Relaxed structures from a DFT study of the aqueous equilibrium [Ni(C2H3N3)(H2O)5]²⁺ + C2H3N3 ⇌ [Ni(C2H3N3)2(H2O)4]²⁺ + H2O; ligand, in any protonation state: 1,2,4-triazole

They can include metastable forms and fragments. Learned potentials proposed many of the starting structures.

A dissolved species (4 C, 14 H, 6 N, 1 Ni and 4 O atoms, charge +2, triplet), relaxed in B3LYP-D4 in a continuum of water:
29
pbc="F F F"
Ni 0.06 0.002 0.076
C 2.591 -0.92 -3.023
N 3.44 -0.041 -2.427
C 2.802 0.419 -1.326
N 1.621 -0.156 -1.258
N 1.483 -1.001 -2.326
H 2.817 -1.463 -3.938
H 3.209 1.142 -0.623
C -1.94 -0.43 2.415
N -3.156 0.033 2.787
C -3.532 0.929 1.835
N -2.596 1.018 0.92
N -1.595 0.159 1.29
H -1.357 -1.165 2.964
H -4.471 1.479 1.851
O -0.811 1.574 -1.05
O -0.878 -1.506 -1.083
O 0.875 -1.487 1.342
O 1.148 1.422 1.21
H 4.373 0.223 -2.745
H -3.685 -0.239 3.616
H -1.694 1.668 -0.622
H -0.985 1.34 -1.975
H -1.721 -1.229 -1.474
H -0.248 -1.609 -1.835
H 1.836 -1.583 1.234
H 0.513 -2.368 1.153
H 1.043 2.326 0.873
H 0.859 1.463 2.136

A dissolved species (4 C, 14 H, 6 N, 1 Ni and 4 O atoms, charge +2, triplet), relaxed in B3LYP-D4 in a continuum of water:
29
pbc="F F F"
Ni 0.55 0.774 0.426
C -3.095 0.685 -1.451
N -3.532 0.096 -0.306
C -2.465 0.039 0.525
N -1.431 0.57 -0.089
N -1.822 0.979 -1.336
H -3.724 0.875 -2.319
H -2.474 -0.381 1.528
C 1.218 -3.258 0.064
N 1.422 -2.983 -1.252
C 1.279 -1.644 -1.388
N 1.004 -1.133 -0.208
N 0.964 -2.146 0.712
H 1.265 -4.257 0.495
H 1.377 -1.097 -2.322
O 0.846 1.559 -1.515
O 0.177 2.685 1.257
O 0.219 -0.088 2.33
O 2.575 1.2 0.872
H -0.073 1.569 -1.87
H 2.783 1.124 1.817
H -0.683 3.062 1.007
H 0.482 -1.026 2.175
H 1.64 -3.652 -1.992
H -4.477 -0.236 -0.108
H 3.195 0.596 0.43
H 0.808 0.244 3.026
H 0.832 3.359 1.01
H 1.139 2.485 -1.514

A dissolved species (4 C, 14 H, 6 N, 1 Ni and 4 O atoms, charge +2, triplet), relaxed in B3LYP-D4 in a continuum of water:
29
pbc="F F F"
Ni 0.531 0.78 0.393
C -3.103 0.683 -1.5
N -3.57 0.185 -0.324
C -2.511 0.14 0.518
N -1.453 0.591 -0.119
N -1.82 0.934 -1.393
H -3.718 0.842 -2.384
H -2.544 -0.212 1.546
C 1.278 -3.242 0.061
N 1.457 -2.975 -1.261
C 1.264 -1.643 -1.409
N 0.983 -1.129 -0.232
N 0.99 -2.133 0.699
H 1.367 -4.234 0.501
H 1.334 -1.102 -2.35
O 0.838 1.559 -1.551
O 0.152 2.726 1.136
O 0.22 -0.063 2.304
O 2.562 1.187 0.844
H -0.076 1.526 -1.919
H 2.941 0.562 1.484
H 0.862 3.055 1.711
H 0.497 -0.999 2.167
H 1.692 -3.643 -1.996
H -4.528 -0.096 -0.114
H 3.133 1.12 0.062
H 0.797 0.29 3
H -0.659 2.792 1.667
H 1.083 2.498 -1.545

A dissolved species (4 C, 14 H, 6 N, 1 Ni and 4 O atoms, charge +2, triplet), relaxed in B3LYP-D4 in a continuum of water:
29
pbc="F F F"
Ni -0.344 0.387 -0.757
C -0.66 1.587 2.076
N -1.059 0.663 1.153
C -1.977 -0.064 1.788
N -2.109 0.415 3.028
N -1.282 1.463 3.232
H 0.094 2.345 1.879
H -2.534 -0.907 1.389
C 2.97 -2.019 -0.501
N 2.718 -2.008 0.836
C 1.619 -1.239 1.01
N 1.223 -0.804 -0.166
N 2.072 -1.293 -1.124
H 3.796 -2.555 -0.963
H 1.152 -1.026 1.969
O -1.865 1.615 -1.549
O 0.865 2.122 -0.604
O -1.587 -1.313 -1.016
O 0.353 0.087 -2.746
H -2.172 -1.236 -1.787
H 0.665 0.902 -3.171
H 0.506 2.872 -1.105
H -2.696 1.593 -1.048
H 3.251 -2.484 1.564
H -1.084 -2.131 -1.161
H -2.731 0.081 3.765
H 1.767 1.999 -0.942
H 1.162 -0.455 -2.587
H -2.112 1.403 -2.464

A dissolved species (4 C, 14 H, 6 N, 1 Ni and 4 O atoms, charge +2, triplet), relaxed in B3LYP-D4 in a continuum of water:
29
pbc="F F F"
Ni -0.775 -0.215 0.458
C 3.218 0.124 1.304
N 3.316 -1.119 0.762
C 2.061 -1.479 0.404
N 1.242 -0.499 0.717
N 1.967 0.515 1.286
H 4.064 0.691 1.69
H 1.79 -2.422 -0.064
C -0.29 2.05 -3.009
N -0.308 0.884 -3.65
C -0.47 -0.026 -2.661
N -0.551 0.525 -1.457
N -0.435 1.847 -1.693
H -0.177 3.041 -3.446
H -0.53 -1.103 -2.81
O -1.062 -2.167 -0.271
O -0.454 1.755 1.168
O -1.115 -0.981 2.401
O -2.855 0.156 0.433
H 4.165 -1.673 0.647
H 0.489 1.718 1.456
H -0.458 2.51 -0.916
H -1.754 -2.252 -0.947
H -1.317 -2.785 0.434
H -0.973 1.999 1.951
H -0.397 -0.81 3.032
H -1.914 -0.621 2.819
H -3.111 0.923 -0.106
H -3.365 -0.587 0.071

A dissolved species (4 C, 10 H, 6 N, 1 Ni and 2 O atoms, charge +2, singlet), relaxed in B3LYP-D4 in a continuum of water:
23
pbc="F F F"
Ni 0 0 0
C -1.978 1.548 -3.043
N -2.548 0.314 -3.112
C -2.001 -0.424 -2.127
N -1.13 0.336 -1.488
N -1.114 1.576 -2.06
H -2.217 2.373 -3.711
H -2.246 -1.46 -1.907
C 1.978 -1.548 3.043
N 2.549 -0.315 3.111
C 2.002 0.424 2.125
N 1.129 -0.335 1.488
N 1.113 -1.576 2.061
H 2.217 -2.373 3.711
H 2.248 1.459 1.904
O 0.458 1.846 0.001
O -0.46 -1.846 0.001
H 0.011 -2.239 0.783
H 0.157 2.34 0.785
H -0.013 2.24 -0.781
H -3.258 0.003 -3.777
H 3.26 -0.003 3.776
H -0.158 -2.34 -0.783

A dissolved species (4 C, 10 H, 6 N, 1 Ni and 2 O atoms, charge +2, singlet), relaxed in B3LYP-D4 in a continuum of water:
23
pbc="F F F"
Ni -0.007 -0.028 -0.014
C 3.03 0.541 -2.471
N 3.751 -0.057 -1.483
C 2.885 -0.37 -0.501
N 1.682 0.019 -0.883
N 1.77 0.594 -2.119
H 3.454 0.911 -3.402
H 3.147 -0.855 0.437
C -3.01 -0.461 2.512
N -3.662 0.366 1.65
C -2.802 0.646 0.651
N -1.673 0.007 0.898
N -1.799 -0.687 2.069
H -3.445 -0.861 3.426
H -3.016 1.288 -0.2
O 0.702 -1.026 1.444
O -0.716 0.977 -1.466
H 4.758 -0.233 -1.48
H -4.62 0.712 1.738
H -0.069 -1.187 2.053
H 1.048 -1.904 1.202
H 0.034 1.072 -2.114
H -1.44 0.535 -1.947

A dissolved species (4 C, 10 H, 6 N, 1 Ni and 2 O atoms, charge +2, singlet), relaxed in B3LYP-D4 in a continuum of water:
23
pbc="F F F"
Ni 0.192 0.997 -0.604
C 0.899 -2.57 -2.094
N 0.405 -3.008 -0.905
C 0.079 -1.915 -0.19
N 0.365 -0.853 -0.922
N 0.881 -1.262 -2.121
H 1.251 -3.223 -2.891
H -0.345 -1.931 0.811
C -1.854 0.577 1.439
N -0.532 0.715 1.106
C 0.131 0.649 2.264
N -0.768 0.476 3.23
N -2.023 0.429 2.734
H -2.664 0.589 0.713
H 1.207 0.715 2.41
O -0.027 2.888 -0.398
O 0.995 1.331 -2.306
H 0.298 -3.979 -0.604
H -0.593 0.387 4.232
H -0.181 3.207 0.508
H 0.699 3.429 -0.759
H 1.107 0.451 -2.747
H 0.479 1.9 -2.905

A dissolved species (4 C, 10 H, 6 N, 1 Ni and 2 O atoms, charge +2, singlet), relaxed in B3LYP-D4 in a continuum of water:
23
pbc="F F F"
Ni 0.026 0.42 -1.101
C 0.76 1.8 1.368
N 1.049 0.861 0.413
C 2.239 0.361 0.759
N 2.625 0.982 1.87
N 1.711 1.892 2.271
H -0.15 2.395 1.374
H 2.802 -0.413 0.241
C -2.454 -2.404 0.049
N -1.819 -2.276 1.245
C -0.882 -1.321 1.09
N -0.949 -0.887 -0.156
N -1.937 -1.566 -0.813
H -3.267 -3.102 -0.144
H -0.204 -0.985 1.87
O 1.032 1.694 -2.122
O -0.963 -0.03 -2.673
H -1.654 -0.685 -2.395
H 1.377 2.457 -1.625
H -2.01 -2.799 2.101
H -1.422 0.715 -3.1
H 0.603 2.057 -2.917
H 3.488 0.834 2.396

A dissolved species (4 C, 10 H, 6 N, 1 Ni and 2 O atoms, charge +2, singlet), relaxed in B3LYP-D4 in a continuum of water:
23
pbc="F F F"
Ni 1.101 0.152 0.484
C 0.703 -0.724 -3.316
N -0.455 -0.016 -3.206
C -0.554 0.37 -1.92
N 0.5 -0.099 -1.276
N 1.299 -0.782 -2.151
H 1.064 -1.167 -4.242
H -1.364 0.966 -1.504
C -2.105 0.514 2.713
N -2.63 -0.394 1.846
C -1.679 -0.649 0.927
N -0.624 0.09 1.224
N -0.884 0.818 2.352
H -2.637 0.915 3.574
H -1.778 -1.346 0.098
O 2.889 0.171 -0.201
O 1.776 0.456 2.249
H 3.562 -0.235 0.373
H 2.544 1.052 2.307
H -3.561 -0.813 1.882
H 1.058 0.856 2.79
H -1.122 0.19 -3.952
H 2.897 -0.324 -1.05

A dissolved species with 12 outer waters (4 C, 38 H, 6 N, 1 Ni and 16 O atoms, charge +2, triplet), relaxed in B3LYP-D4 in a continuum of water:
65
pbc="F F F"
Ni -0.314 0.237 0.033
C -0.734 1.852 2.634
N -0.886 0.675 1.965
C -1.558 -0.101 2.815
N -1.79 0.588 3.934
N -1.275 1.834 3.838
H -0.223 2.718 2.22
H -1.875 -1.126 2.646
C 2.394 -2.873 0.163
N 2.551 -2.506 1.459
C 1.683 -1.489 1.661
N 1.029 -1.252 0.544
N 1.475 -2.127 -0.411
H 2.951 -3.676 -0.317
H 1.555 -0.958 2.601
O -1.616 1.737 -0.728
O 1.264 1.643 0.229
O -1.833 -1.217 -0.056
O 0.267 -0.154 -1.999
H -2.747 -0.91 -0.257
H 0.773 0.597 -2.421
H 1.042 2.473 -0.247
H -2.335 1.941 -0.074
H 3.21 -2.927 2.163
H -1.634 -1.961 -0.674
H -2.292 0.276 4.792
H 2.081 1.308 -0.216
H 0.905 -0.888 -1.892
H -2.102 1.431 -1.534
O -3.148 -0.28 6.218
H -2.712 -0.035 7.051
H -4.041 0.095 6.292
O -1.542 -1.221 -3.7
H -0.817 -0.787 -3.181
H -1.233 -1.245 -4.619
O -3.75 1.991 0.948
H -4.343 2.736 0.765
H -4.155 1.221 0.487
O 1.628 1.882 -3.055
H 1.184 2.648 -2.629
H 1.556 2.008 -4.031
O 4.297 -3.631 3.244
H 5.029 -3.005 3.468
H 3.891 -3.863 4.094
O 0.225 3.613 -1.414
H 0.026 4.552 -1.289
H -0.6 3.112 -1.208
O 3.441 0.825 -1.246
H 3.43 -0.14 -1.338
H 2.952 1.159 -2.032
O -4.336 -0.201 -0.602
H -4.1 0.14 -1.499
H -5.117 -0.763 -0.716
O 6.324 -1.856 3.803
H 6.301 -1.088 3.209
H 7.203 -2.243 3.666
O -0.954 -3.222 -1.739
H -1.135 -2.724 -2.562
H -0.041 -2.971 -1.489
O -3.14 0.801 -2.819
H -3.495 1.39 -3.502
H -2.655 0.079 -3.291
O 1.456 2.2 -5.785
H 0.539 2.21 -6.103
H 1.869 1.465 -6.266

A dissolved species with 12 outer waters (4 C, 38 H, 6 N, 1 Ni and 16 O atoms, charge +2, triplet), relaxed in B3LYP-D4 in a continuum of water:
65
pbc="F F F"
Ni -0.304 0.201 0.185
C 3.612 0.143 1.497
N 3.761 -0.794 0.529
C 2.518 -1.037 0.058
N 1.653 -0.285 0.703
N 2.342 0.463 1.621
H 4.432 0.555 2.083
H 2.286 -1.738 -0.74
C 1.179 2.599 -2.973
N 1.65 1.431 -3.412
C 1.162 0.533 -2.526
N 0.429 1.092 -1.574
N 0.447 2.408 -1.872
H 1.345 3.579 -3.416
H 1.345 -0.538 -2.575
O -0.522 -1.601 -0.892
O -0.055 2.018 1.211
O -0.99 -0.703 1.989
O -2.275 0.694 -0.393
H 4.645 -1.2 0.136
H 0.777 1.934 1.711
H -0.072 3.136 -1.324
H -1.066 -1.408 -1.69
H -1.051 -2.245 -0.362
H -0.767 2.196 1.874
H -0.366 -0.511 2.734
H -1.865 -0.382 2.313
H -2.592 1.605 -0.174
H -2.957 0.067 -0.05
O 5.888 -1.754 -0.92
H 5.376 -1.773 -1.769
H 6.181 -2.666 -0.777
O -3.493 0.085 2.876
H -3.792 -0.401 3.659
H -3.913 -0.353 2.098
O -2.102 -0.521 -2.896
H -2.307 0.083 -2.149
H -2.94 -0.965 -3.097
O -2.043 -2.992 0.877
H -2.007 -3.92 1.21
H -1.596 -2.422 1.538
O -2.231 2.502 2.785
H -2.246 2.999 3.617
H -2.731 1.666 2.943
O -3.053 3.205 0.316
H -2.886 3.098 1.286
H -3.975 3.488 0.223
O 4.292 -1.764 -3.149
H 4.183 -0.944 -3.695
H 3.401 -1.961 -2.823
O -0.92 4.517 -0.766
H -1.731 4.134 -0.351
H -0.447 4.95 -0.039
O 0.745 0.062 3.943
H 1.152 -0.639 4.475
H 1.436 0.322 3.294
O 3.954 0.507 -4.665
H 3.102 0.901 -4.338
H 3.794 0.291 -5.597
O -4.039 -1.176 0.539
H -3.461 -1.977 0.607
H -4.833 -1.439 0.052
O -2.024 -5.608 1.718
H -2.279 -5.715 2.648
H -1.153 -6.032 1.655
